Relaxed structures from a DFT study of these cases:
- Pt on W's site in WSi2 (I4/mmm)
- Pt on Si's site in WSi2 (I4/mmm)

They can include metastable forms and reference structures, such as a clean host or a free molecule. Learned potentials proposed many of the starting structures, and made any amorphous part.

A periodic cell (PtSi150W74), relaxed in r2SCAN:
225
Lattice="-16.0581 0 0 0 16.0581 0 8.029 8.029 -11.7061" pbc="T T T"
Si -3.202 9.64 -10.413
Si 0 9.635 -10.418
Si 3.202 9.64 -10.413
Si -6.389 9.669 -10.418
Si 6.389 9.669 -10.418
Si 0 12.848 -10.416
Si -6.419 12.856 -10.413
Si -3.205 12.853 -10.418
Si 3.205 12.853 -10.418
Si 6.419 12.856 -10.413
Si -6.423 16.058 -10.418
Si -3.21 16.058 -10.416
Si 0 16.058 -10.415
Si 3.21 16.058 -10.416
Si 6.423 16.058 -10.418
Si -6.419 19.26 -10.413
Si -3.205 19.263 -10.418
Si 0 19.268 -10.416
Si 3.205 19.263 -10.418
Si 6.419 19.26 -10.413
Si -6.389 22.448 -10.418
Si 6.389 22.448 -10.418
Si -3.202 22.477 -10.413
Si 0 22.481 -10.418
Si 3.202 22.477 -10.413
Si -4.812 8.029 -9.105
Si -1.604 8.029 -9.091
Si 1.604 8.029 -9.091
Si 4.812 8.029 -9.105
Si -8.029 11.246 -9.105
Si -4.809 11.249 -9.089
Si -1.603 11.242 -9.092
Si 1.603 11.242 -9.092
Si 4.809 11.249 -9.089
Si -8.029 14.454 -9.091
Si -4.816 14.455 -9.092
Si -1.605 14.453 -9.091
Si 1.605 14.453 -9.091
Si 4.816 14.455 -9.092
Si -8.029 17.663 -9.091
Si -4.816 17.661 -9.092
Si -1.605 17.663 -9.091
Si 1.605 17.663 -9.091
Si 4.816 17.661 -9.092
Si -8.029 20.87 -9.105
Si -4.809 20.867 -9.089
Si -1.603 20.874 -9.092
Si 1.603 20.874 -9.092
Si 4.809 20.867 -9.089
Si -8.029 8.029 -9.046
W -9.629 6.429 -7.822
W -6.429 6.429 -7.822
W -3.21 6.422 -7.802
W 0 6.423 -7.805
W 3.21 6.422 -7.802
W -9.629 9.629 -7.822
W -6.429 9.629 -7.822
W -3.21 9.636 -7.802
W 0 9.635 -7.805
W 3.21 9.636 -7.802
W -9.636 12.848 -7.802
W -6.422 12.848 -7.802
W -3.211 12.847 -7.805
W 0 12.849 -7.8
W 3.211 12.847 -7.805
W -9.635 16.058 -7.805
W -6.423 16.058 -7.805
W -3.209 16.058 -7.8
W 0 16.058 -7.795
W 3.209 16.058 -7.8
W -9.636 19.269 -7.802
W -6.422 19.269 -7.802
W -3.211 19.269 -7.805
W 0 19.267 -7.8
W 3.211 19.269 -7.805
Si -11.241 4.817 -6.516
Si -8.029 4.813 -6.518
Si -4.817 4.817 -6.516
Si -1.606 4.818 -6.514
Si 1.606 4.818 -6.514
Si -11.245 8.029 -6.518
Si -8.029 8.029 -6.507
Si -4.813 8.029 -6.518
Si -1.605 8.029 -6.515
Si 1.605 8.029 -6.515
Si -11.241 11.241 -6.516
Si -8.029 11.245 -6.518
Si -4.817 11.241 -6.516
Si -1.606 11.241 -6.514
Si 1.606 11.241 -6.514
Si -11.241 14.452 -6.514
Si -8.029 14.453 -6.515
Si -4.818 14.452 -6.514
Si -1.607 14.451 -6.512
Si 1.607 14.451 -6.512
Si -11.241 17.664 -6.514
Si -8.029 17.663 -6.515
Si -4.818 17.664 -6.514
Si -1.607 17.665 -6.512
Si 1.607 17.665 -6.512
Si -9.636 6.422 -5.194
Si -6.422 6.422 -5.194
Si -3.211 6.423 -5.192
Si 0 6.424 -5.191
Si 3.211 6.423 -5.192
Si -9.636 9.636 -5.194
Si -6.422 9.636 -5.194
Si -3.211 9.635 -5.192
Si 0 9.634 -5.191
Si 3.211 9.635 -5.192
Si -9.635 12.847 -5.192
Si -6.423 12.847 -5.192
Si -3.212 12.846 -5.19
Si 0 12.842 -5.189
Si 3.212 12.846 -5.19
Si -9.634 16.058 -5.191
Si -6.424 16.058 -5.191
Si -3.216 16.058 -5.189
Si 0 16.058 -5.199
Si 3.216 16.058 -5.189
Si -9.635 19.27 -5.192
Si -6.423 19.27 -5.192
Si -3.212 19.27 -5.19
Si 0 19.274 -5.189
Si 3.212 19.27 -5.19
W -11.24 4.818 -3.901
W -8.029 4.82 -3.906
W -4.818 4.818 -3.901
W -1.607 4.819 -3.904
W 1.607 4.819 -3.904
W -11.238 8.029 -3.906
W -8.029 8.029 -3.911
W -4.82 8.029 -3.906
W -1.606 8.029 -3.902
W 1.606 8.029 -3.902
W -11.24 11.24 -3.901
W -8.029 11.238 -3.906
W -4.818 11.24 -3.901
W -1.607 11.24 -3.904
W 1.607 11.24 -3.904
W -11.24 14.451 -3.904
W -8.029 14.452 -3.902
W -4.819 14.451 -3.904
W -1.6 14.458 -3.884
W 1.6 14.458 -3.884
W -11.24 17.665 -3.904
W -8.029 17.664 -3.902
W -4.819 17.665 -3.904
W -1.6 17.658 -3.884
W 1.6 17.658 -3.884
Si 0 16.058 -2.66
Si -12.838 3.22 -2.617
Si -9.632 3.213 -2.614
Si -6.426 3.213 -2.614
Si -3.22 3.22 -2.617
Si 0 3.217 -2.601
Si -12.845 6.426 -2.614
Si -9.634 6.424 -2.615
Si -6.424 6.424 -2.615
Si -3.213 6.426 -2.614
Si 0 6.425 -2.615
Si -12.845 9.632 -2.614
Si -9.634 9.634 -2.615
Si -6.424 9.634 -2.615
Si -3.213 9.632 -2.614
Si 0 9.634 -2.615
Si -12.838 12.838 -2.617
Si -9.632 12.845 -2.614
Si -6.426 12.845 -2.614
Si -3.22 12.838 -2.617
Si 0 12.841 -2.601
Si -12.841 16.058 -2.601
Si -9.634 16.058 -2.615
Si -6.425 16.058 -2.615
Si -3.217 16.058 -2.601
Si -14.419 1.64 -1.289
Si -11.231 1.61 -1.293
Si -8.029 1.606 -1.288
Si -4.827 1.61 -1.293
Si -1.64 1.64 -1.289
Si -14.448 4.827 -1.293
Si -11.234 4.824 -1.288
Si -8.029 4.819 -1.29
Si -4.824 4.824 -1.288
Si -1.61 4.827 -1.293
Si -14.452 8.029 -1.288
Si -11.239 8.029 -1.29
Si -8.029 8.029 -1.291
Si -4.819 8.029 -1.29
Si -1.606 8.029 -1.288
Si -14.448 11.231 -1.293
Si -11.234 11.234 -1.288
Si -8.029 11.239 -1.29
Si -4.824 11.234 -1.288
Si -1.61 11.231 -1.293
Si -14.419 14.419 -1.289
Si -11.231 14.448 -1.293
Si -4.827 14.448 -1.293
Si -1.64 14.419 -1.289
Si -8.029 14.452 -1.288
W -12.819 0 0
W -9.639 0 0
W -6.419 0 0
W -3.239 0 0
Pt 0 0 0
W -12.841 3.217 0
W -9.632 3.215 0
W -6.426 3.215 0
W -3.217 3.217 0
W 0 3.239 0
W -12.843 6.426 0
W -9.632 6.426 0
W -6.426 6.426 0
W -3.215 6.426 0
W 0 6.419 0
W -12.843 9.632 0
W -9.632 9.632 0
W -6.426 9.632 0
W -3.215 9.632 0
W 0 9.639 0
W -12.841 12.841 0
W -9.632 12.843 0
W -6.426 12.843 0
W -3.217 12.841 0
W 0 12.819 0

A periodic cell (PtSi149W75), relaxed in r2SCAN:
225
Lattice="-16.0581 0 0 0 16.0581 0 8.029 8.029 -11.7061" pbc="T T T"
W -4.806 8.032 -11.701
W 1.594 8.032 -11.701
W -7.961 8.097 -11.66
W 4.749 8.097 -11.66
W -8.026 11.252 -11.701
W 4.814 11.252 -11.701
W -8.026 17.652 -11.701
W 4.814 17.652 -11.701
W -7.961 20.807 -11.66
W 4.749 20.807 -11.66
W -4.806 20.873 -11.701
W 1.594 20.873 -11.701
Si 6.423 22.481 -10.512
Si -6.41 9.648 -10.399
Si -3.212 9.635 -10.416
Si 0.001 9.635 -10.416
Si 3.199 9.648 -10.399
Si 6.423 9.634 -10.41
Si -6.423 12.846 -10.416
Si -3.212 12.846 -10.419
Si 0 12.846 -10.419
Si 3.212 12.846 -10.416
Si 6.423 12.845 -10.415
Si -6.423 16.059 -10.416
Si -3.212 16.058 -10.419
Si 0 16.058 -10.419
Si 3.212 16.059 -10.416
Si 6.423 16.06 -10.415
Si -6.41 19.257 -10.399
Si -3.212 19.27 -10.416
Si 0.001 19.27 -10.416
Si 3.199 19.257 -10.399
Si 6.423 19.27 -10.41
Si -6.424 22.481 -10.41
Si -3.213 22.481 -10.415
Si 0.002 22.481 -10.415
Si 3.212 22.481 -10.41
Si -8.031 8.027 -9.099
Si -4.817 8.029 -9.09
Si -1.606 8.029 -9.094
Si 1.605 8.029 -9.09
Si 4.82 8.027 -9.099
Si -8.029 11.241 -9.09
Si -4.816 11.242 -9.094
Si -1.606 11.24 -9.096
Si 1.604 11.242 -9.094
Si 4.817 11.241 -9.09
Si -8.029 14.452 -9.094
Si -4.818 14.452 -9.096
Si -1.606 14.452 -9.1
Si 1.606 14.452 -9.096
Si 4.818 14.452 -9.094
Si -8.029 17.663 -9.09
Si -4.816 17.662 -9.094
Si -1.606 17.664 -9.096
Si 1.604 17.662 -9.094
Si 4.817 17.663 -9.09
Si -8.031 20.878 -9.099
Si -4.817 20.875 -9.09
Si -1.606 20.876 -9.094
Si 1.605 20.875 -9.09
Si 4.82 20.878 -9.099
W -9.635 6.423 -7.81
W -6.418 6.423 -7.795
W -3.209 6.423 -7.802
W -0.002 6.423 -7.802
W 3.207 6.423 -7.795
W -9.635 9.64 -7.795
W -6.418 9.641 -7.794
W -3.209 9.634 -7.805
W -0.002 9.634 -7.805
W 3.206 9.641 -7.794
W -9.635 12.849 -7.802
W -6.424 12.849 -7.805
W -3.218 12.84 -7.819
W 0.006 12.84 -7.819
W 3.212 12.849 -7.805
W -9.635 16.056 -7.802
W -6.424 16.056 -7.805
W -3.218 16.065 -7.819
W 0.006 16.065 -7.819
W 3.212 16.056 -7.805
W -9.635 19.265 -7.795
W -6.418 19.264 -7.794
W -3.209 19.27 -7.805
W -0.002 19.27 -7.805
W 3.206 19.264 -7.794
Si -11.242 4.817 -6.516
Si -8.028 4.817 -6.516
Si -4.817 4.817 -6.512
Si -1.606 4.816 -6.512
Si 1.605 4.817 -6.512
Si -11.242 8.03 -6.516
Si -8.028 8.03 -6.516
Si -4.817 8.03 -6.512
Si -1.606 8.03 -6.512
Si 1.605 8.03 -6.512
Si -11.241 11.241 -6.512
Si -8.028 11.241 -6.512
Si -4.816 11.242 -6.513
Si -1.606 11.243 -6.516
Si 1.604 11.242 -6.513
Si -11.242 14.452 -6.512
Si -8.028 14.452 -6.512
Si -4.815 14.452 -6.516
Si -1.606 14.452 -6.543
Si 1.604 14.452 -6.516
Si -11.241 17.663 -6.512
Si -8.028 17.663 -6.512
Si -4.816 17.662 -6.513
Si -1.606 17.662 -6.516
Si 1.604 17.662 -6.513
Si -9.635 6.423 -5.198
Si -6.422 6.423 -5.192
Si -3.21 6.423 -5.19
Si -0.001 6.423 -5.19
Si 3.21 6.423 -5.192
Si -9.635 9.636 -5.192
Si -6.417 9.641 -5.189
Si -3.212 9.637 -5.19
Si 0 9.637 -5.19
Si 3.205 9.641 -5.189
Si -9.635 12.848 -5.19
Si -6.421 12.846 -5.19
Si -3.213 12.845 -5.198
Si 0.002 12.845 -5.198
Si 3.209 12.846 -5.19
Si -9.635 16.057 -5.19
Si -6.421 16.058 -5.19
Si -3.213 16.06 -5.198
Si 0.002 16.06 -5.198
Si 3.209 16.058 -5.19
Si -9.635 19.268 -5.192
Si -6.417 19.263 -5.189
Si -3.212 19.267 -5.19
Si 0 19.267 -5.19
Si 3.205 19.263 -5.189
W -1.606 14.452 -4.057
W -11.24 4.818 -3.903
W -8.029 4.818 -3.903
W -4.816 4.819 -3.9
W -1.606 4.82 -3.902
W 1.604 4.819 -3.9
W -11.24 8.029 -3.903
W -8.029 8.029 -3.903
W -4.816 8.027 -3.9
W -1.606 8.026 -3.902
W 1.604 8.027 -3.9
W -11.239 11.242 -3.9
W -8.031 11.242 -3.9
W -4.821 11.237 -3.909
W -1.606 11.23 -3.906
W 1.609 11.237 -3.909
W -11.238 14.452 -3.902
W -8.032 14.452 -3.902
W -4.828 14.452 -3.906
W 1.617 14.452 -3.906
W -11.239 17.663 -3.9
W -8.031 17.663 -3.9
W -4.821 17.668 -3.909
W -1.606 17.675 -3.906
W 1.609 17.668 -3.909
Si -12.848 3.21 -2.613
Si -9.635 3.21 -2.613
Si -6.421 3.21 -2.613
Si -3.208 3.202 -2.61
Si -0.004 3.202 -2.61
Si -12.848 6.423 -2.613
Si -9.635 6.423 -2.615
Si -6.421 6.423 -2.613
Si -3.21 6.423 -2.61
Si -0.001 6.423 -2.61
Si -12.848 9.637 -2.613
Si -9.635 9.637 -2.613
Si -6.421 9.637 -2.613
Si -3.208 9.644 -2.61
Si -0.004 9.644 -2.61
Si -9.635 12.848 -2.61
Si -12.856 12.85 -2.61
Si -6.414 12.85 -2.61
Si -3.151 12.907 -2.586
Si -0.06 12.907 -2.586
Si -3.151 15.998 -2.586
Si -0.06 15.998 -2.586
Si -12.856 16.054 -2.61
Si -9.635 16.057 -2.61
Si -6.414 16.054 -2.61
Pt -1.606 14.452 -1.375
Si -14.457 1.602 -1.295
Si -11.243 1.604 -1.29
Si -8.027 1.604 -1.29
Si -4.813 1.602 -1.295
Si -1.606 1.58 -1.28
Si -14.455 4.815 -1.29
Si -11.241 4.817 -1.293
Si -8.029 4.817 -1.293
Si -4.815 4.815 -1.29
Si -1.606 4.812 -1.289
Si -14.455 8.031 -1.29
Si -11.241 8.029 -1.293
Si -8.029 8.029 -1.293
Si -4.815 8.031 -1.29
Si -1.606 8.034 -1.289
Si -14.457 11.245 -1.295
Si -11.243 11.243 -1.29
Si -8.027 11.243 -1.29
Si -4.813 11.245 -1.295
Si -1.606 11.267 -1.28
Si -14.478 14.452 -1.28
Si -11.246 14.452 -1.289
Si -8.024 14.452 -1.289
Si -4.791 14.452 -1.28
W -9.635 0.001 0.001
W -12.844 3.214 -0.001
W -9.635 3.211 -0.003
W -6.426 3.214 -0.001
W -12.847 6.423 -0.003
W -9.635 6.423 -0.006
W -6.423 6.423 -0.003
W -3.212 6.423 0.001
W 0.001 6.423 0.001
W -12.844 9.632 -0.001
W -9.635 9.635 -0.003
W -6.426 9.632 -0.001
W -9.635 12.846 0.001
